Relaxed structures from a DFT study of Ti on Ga's site at the intrinsic stacking fault on (111) in GaP (F-43m)

They can include metastable forms, forms that only their symmetry keeps from distorting, and reference structures, such as a clean host or a free molecule. Many lattices were held, and may come from another functional. Learned potentials proposed many of the starting structures, and made any amorphous part.

A periodic cell with the fault and a point defect at one site (95 Ga, 96 P and 1 Ti atoms, charge +1), relaxed in r2SCAN:
192
Lattice="11.5961 -6.695 0 0 13.3901 0 0 0 25.2799" pbc="T T T"
Ga 3.899 -0.019 0.003
Ga 1.935 3.384 0.003
Ga 11.566 6.676 0.004
P 5.8 -3.349 2.356
P 9.663 -3.347 2.356
P 0.001 -0.001 2.36
P 3.867 0 2.359
P 7.733 0 2.356
P 1.934 3.348 2.36
P 5.801 3.348 2.357
P 9.664 3.346 2.356
P 0.001 6.696 2.356
P 3.867 6.696 2.356
P 7.731 6.695 2.356
P 1.934 10.041 2.356
Ga 7.732 -4.464 3.148
Ga 11.594 -4.461 3.147
Ga 5.805 -1.119 3.147
Ga 9.665 -1.115 3.148
Ga 3.87 2.233 3.147
Ga 7.733 2.231 3.148
Ga 1.934 5.585 3.147
Ga 5.799 5.58 3.148
Ga 9.659 5.576 3.147
Ga 0.001 8.927 3.148
Ga 3.867 8.927 3.148
Ga 1.934 12.27 3.147
P 7.731 -4.463 5.51
P 1.933 -1.116 5.508
P 5.798 -1.116 5.509
P 9.664 -1.116 5.51
P 0 2.232 5.509
P 3.865 2.232 5.509
P 7.731 2.232 5.51
P 1.933 5.579 5.509
P 5.798 5.579 5.51
P 9.664 5.579 5.509
P 0 8.927 5.51
P 3.866 8.927 5.51
Ga 9.663 -5.579 6.298
Ga 3.865 -2.232 6.298
Ga 7.732 -2.232 6.298
Ga 1.933 1.116 6.297
Ga 5.799 1.116 6.298
Ga 9.663 1.116 6.298
Ga 0 4.463 6.298
Ga 3.866 4.464 6.298
Ga 7.731 4.463 6.298
Ga 1.933 7.812 6.298
Ga 5.798 7.811 6.298
Ga 0 11.158 6.298
P 9.662 -5.579 8.661
P 3.864 -2.231 8.661
P 7.73 -2.231 8.661
P 1.932 1.116 8.66
P 5.797 1.116 8.661
P 9.662 1.116 8.662
P -0.001 4.464 8.661
P 3.864 4.464 8.661
P 7.73 4.464 8.661
P 1.932 7.811 8.661
P 5.797 7.811 8.662
P -0.001 11.159 8.661
Ga 5.797 -3.347 9.452
Ga 9.663 -3.347 9.452
Ga -0.001 0 9.451
Ga 3.865 0.001 9.452
Ga 7.73 0 9.453
Ga 1.932 3.348 9.452
Ga 5.797 3.348 9.451
Ga 9.663 3.348 9.453
Ga -0.001 6.696 9.452
Ga 3.865 6.696 9.453
Ga 7.73 6.695 9.453
Ga 1.932 10.043 9.452
P 11.595 -6.695 11.829
P 5.797 -3.347 11.83
P 9.662 -3.347 11.83
P 3.864 0 11.83
P 7.73 0 11.83
P 1.932 3.348 11.83
P 5.797 3.348 11.829
P 9.662 3.348 11.83
P -0.001 6.696 11.83
P 3.864 6.696 11.83
P 7.729 6.695 11.83
P 1.932 10.043 11.83
Ga 9.662 -5.579 12.62
Ga 3.864 -2.232 12.62
Ga 7.73 -2.232 12.621
Ga 11.595 -2.231 12.62
Ga 1.931 1.116 12.62
Ga 5.797 1.116 12.62
Ga 9.662 1.116 12.621
Ga 3.864 4.464 12.62
Ga 7.729 4.463 12.621
Ga 11.595 4.463 12.62
Ga 1.931 7.812 12.621
Ga 5.797 7.811 12.621
P 3.866 -2.233 15
P 7.731 -2.232 15.002
P 1.932 1.116 15.001
P 5.8 1.115 15.001
P 9.663 1.116 15.001
P -0.001 4.465 15.001
P 3.865 4.465 15.001
P 7.73 4.463 15.002
P 11.595 4.462 15
P 1.932 7.812 15.002
P 5.798 7.811 15.001
P 9.662 7.811 15
Ga 5.8 -3.348 15.787
Ga 9.665 -3.348 15.782
Ga 3.867 -0.001 15.779
Ga 7.733 -0.001 15.786
Ga 1.932 3.349 15.779
Ga 5.797 3.347 15.783
Ga 9.662 3.347 15.786
Ga 0 6.697 15.787
Ga 3.866 6.697 15.786
Ga 7.729 6.695 15.786
Ga 11.594 6.694 15.78
Ga 1.933 10.044 15.782
P 5.801 -3.349 18.157
P 9.66 -3.345 18.156
P 3.872 -0.004 18.153
P 7.733 -0.002 18.156
P 5.802 3.349 18.156
P 9.661 3.346 18.157
P 1.933 3.355 18.153
P 0.001 6.698 18.157
P 3.866 6.698 18.156
P 7.729 6.693 18.157
P 11.59 6.691 18.153
P 1.933 10.038 18.156
Ga 1.934 -1.116 18.908
Ga 5.806 -1.12 18.941
Ga 9.667 -1.114 18.943
Ga 0 2.232 18.908
Ga 3.866 2.231 18.909
Ga 7.732 2.227 18.943
Ga 11.593 2.234 18.943
Ga 1.934 5.587 18.941
Ga 5.795 5.582 18.943
Ga 9.657 5.575 18.942
Ga 3.87 8.928 18.943
Ga 7.731 8.922 18.943
P 7.729 -4.463 21.313
P 11.576 -4.451 21.309
P 5.808 -1.121 21.312
P 9.663 -1.113 21.313
P 3.888 2.244 21.31
P 7.735 2.232 21.313
P 1.934 5.589 21.312
P 5.802 5.581 21.313
P 9.657 5.574 21.312
P 0.001 8.923 21.314
P 3.868 8.923 21.313
P 1.935 12.249 21.309
Ga 3.9 -2.25 22.124
Ga 7.74 -2.236 22.115
Ti 1.934 1.115 22.107
Ga 5.831 1.096 22.124
Ga 9.665 1.116 22.116
Ga 11.565 4.446 22.124
Ga 0.003 4.501 22.124
Ga 3.866 4.5 22.124
Ga 7.725 4.459 22.116
Ga 1.935 7.819 22.116
Ga 5.8 7.81 22.116
Ga 9.634 7.791 22.124
P 9.658 -5.577 24.482
P 7.733 -2.232 24.478
P 11.592 -2.227 24.482
P 1.935 1.115 24.499
P 5.807 1.118 24.482
P 9.665 1.116 24.477
P 3.873 4.468 24.482
P 7.733 4.463 24.478
P 1.935 7.81 24.478
P 5.8 7.811 24.477
P 0 11.15 24.482
P 3.869 11.151 24.482
Ga 5.807 -3.352 25.276
Ga 9.66 -3.345 25.277
Ga 7.74 -0.003 25.276
Ga 9.659 3.343 25.276
Ga 5.805 3.35 25.277
Ga 0.001 6.703 25.276
Ga 3.868 6.703 25.276
Ga 7.726 6.692 25.276
Ga 1.935 10.036 25.277

A periodic cell with the fault and a point defect at one site (95 Ga, 96 P and 1 Ti atoms, charge +1), relaxed in r2SCAN:
192
Lattice="11.5961 -6.695 0 0 13.3901 0 0 0 25.2799" pbc="T T T"
Ga 9.666 -3.311 -0.001
Ga 3.899 -0.02 0
Ga 9.632 3.33 0
Ga 1.934 3.385 -0.001
Ga 7.701 6.675 -0.001
Ga 1.967 10.024 -0.001
P 5.797 -3.345 2.354
P 9.658 -3.342 2.358
P 0.001 0.001 2.377
P 3.873 0.004 2.358
P 7.731 0.002 2.354
P 5.799 3.349 2.354
P 9.663 3.341 2.358
P 1.939 3.354 2.358
P 0 6.695 2.354
P 3.866 6.696 2.354
P 7.725 6.699 2.358
P 1.934 10.036 2.358
Ga 7.725 -4.459 3.153
Ga 1.966 -1.133 3.159
Ga 5.805 -1.117 3.152
Ga 9.663 -1.108 3.152
Ga 3.871 2.236 3.152
Ga 7.726 2.229 3.152
Ga 0 2.271 3.159
Ga 1.934 5.588 3.152
Ga 5.792 5.578 3.152
Ga 9.632 5.562 3.159
Ga 0.001 8.922 3.152
Ga 3.871 8.924 3.152
P 7.728 -4.46 5.512
P 11.595 -4.461 5.515
P 1.931 -1.113 5.515
P 5.797 -1.113 5.512
P 9.661 -1.113 5.512
P 3.865 2.235 5.512
P 7.729 2.233 5.512
P 11.595 2.232 5.512
P 1.932 5.582 5.512
P 5.796 5.582 5.512
P 9.662 5.582 5.515
P 3.864 8.928 5.512
Ga 9.658 -5.574 6.303
Ga 3.869 -2.232 6.303
Ga 7.73 -2.228 6.304
Ga 11.595 -2.224 6.303
Ga 1.935 1.121 6.303
Ga 5.797 1.118 6.304
Ga 9.661 1.118 6.304
Ga 3.864 4.467 6.304
Ga 7.725 4.463 6.303
Ga 11.595 4.461 6.302
Ga 1.932 7.813 6.304
Ga 5.796 7.813 6.304
P 9.662 -5.577 8.663
P 3.862 -2.229 8.664
P 7.728 -2.229 8.665
P 11.594 -2.23 8.664
P 1.93 1.118 8.663
P 5.796 1.119 8.665
P 9.661 1.118 8.665
P 3.863 4.466 8.665
P 7.729 4.466 8.664
P 11.594 4.466 8.663
P 1.93 7.813 8.665
P 5.796 7.814 8.665
Ga 11.594 -6.692 9.458
Ga 5.796 -3.345 9.458
Ga 9.661 -3.345 9.458
Ga 3.864 0.003 9.458
Ga 7.729 0.003 9.458
Ga 11.594 0.003 9.458
Ga 9.662 3.35 9.458
Ga 1.931 3.35 9.458
Ga 5.796 3.35 9.458
Ga 3.863 6.698 9.458
Ga 7.728 6.698 9.458
Ga 1.93 10.045 9.458
P 11.594 -6.694 11.833
P 5.796 -3.346 11.833
P 9.661 -3.346 11.833
P 3.863 0.002 11.833
P 7.729 0.002 11.833
P 11.594 0.001 11.833
P 1.931 3.349 11.833
P 5.796 3.349 11.833
P 9.662 3.349 11.833
P 3.863 6.696 11.833
P 7.729 6.697 11.832
P 1.931 10.044 11.833
Ga 9.661 -5.578 12.626
Ga 3.863 -2.23 12.626
Ga 7.729 -2.23 12.626
Ga 11.594 -2.231 12.626
Ga 1.931 1.117 12.626
Ga 5.796 1.117 12.626
Ga 9.661 1.117 12.626
Ga 3.863 4.465 12.626
Ga 7.729 4.465 12.626
Ga 11.594 4.465 12.626
Ga 1.931 7.812 12.626
Ga 5.796 7.812 12.626
P 9.663 -5.578 15.003
P 3.865 -2.231 15.003
P 7.73 -2.231 15.003
P 1.932 1.117 15.004
P 5.798 1.117 15.003
P 9.663 1.116 15.003
P 0 4.464 15.004
P 3.865 4.464 15.003
P 7.73 4.464 15.003
P 1.932 7.811 15.003
P 5.797 7.812 15.003
P 0 11.159 15.004
Ga 5.798 -3.347 15.79
Ga 9.663 -3.346 15.788
Ga 0 0.001 15.789
Ga 3.866 0.001 15.788
Ga 7.73 0.001 15.789
Ga 1.933 3.349 15.788
Ga 5.797 3.348 15.79
Ga 9.663 3.348 15.788
Ga 0 6.696 15.79
Ga 3.865 6.696 15.789
Ga 7.73 6.696 15.788
Ga 1.933 10.043 15.788
P 5.799 -3.349 18.159
P 9.663 -3.347 18.157
P 0.001 -0.001 18.158
P 3.868 -0.001 18.157
P 7.732 -0.001 18.158
P 1.934 3.348 18.157
P 5.799 3.347 18.159
P 9.663 3.345 18.157
P 0.001 6.694 18.159
P 3.866 6.694 18.158
P 7.73 6.694 18.157
P 1.935 10.04 18.157
Ga 7.732 -4.465 18.938
Ga 1.936 -1.118 18.933
Ga 5.801 -1.117 18.942
Ga 9.664 -1.116 18.942
Ga 0.001 2.233 18.933
Ga 3.866 2.23 18.937
Ga 7.731 2.23 18.942
Ga 1.934 5.58 18.942
Ga 5.798 5.578 18.942
Ga 9.662 5.577 18.933
Ga 0.001 8.926 18.937
Ga 3.868 8.924 18.942
P 7.728 -4.462 21.313
P 1.941 -1.121 21.308
P 5.802 -1.118 21.314
P 9.665 -1.115 21.314
P 0.002 2.237 21.308
P 3.872 2.233 21.312
P 7.73 2.229 21.314
P 1.934 5.58 21.314
P 5.798 5.576 21.314
P 9.659 5.574 21.308
P 0.002 8.92 21.312
P 3.87 8.924 21.314
Ga 9.665 -5.58 22.064
Ga 3.875 -2.237 22.099
Ga 7.736 -2.23 22.1
Ga 1.935 1.115 22.063
Ga 5.801 1.11 22.101
Ga 9.661 1.116 22.101
Ga 0.002 4.47 22.099
Ga 3.864 4.465 22.101
Ga 7.726 4.458 22.099
Ga 1.939 7.811 22.1
Ga 5.8 7.805 22.101
Ga 0.002 11.156 22.063
P 9.645 -5.568 24.465
P 3.875 -2.237 24.47
P 7.73 -2.229 24.471
P 1.957 1.128 24.465
P 5.804 1.116 24.471
P 9.665 1.113 24.471
P 0.002 4.473 24.47
P 3.869 4.466 24.471
P 7.724 4.458 24.47
P 1.936 7.807 24.471
P 5.797 7.812 24.471
P 0.002 11.133 24.465
Ga 5.807 -3.351 25.272
Ti 0.002 -0.001 25.265
Ga 7.733 0 25.272
Ga 5.792 3.343 25.272
Ga 0.002 6.703 25.272
Ga 3.868 6.695 25.273
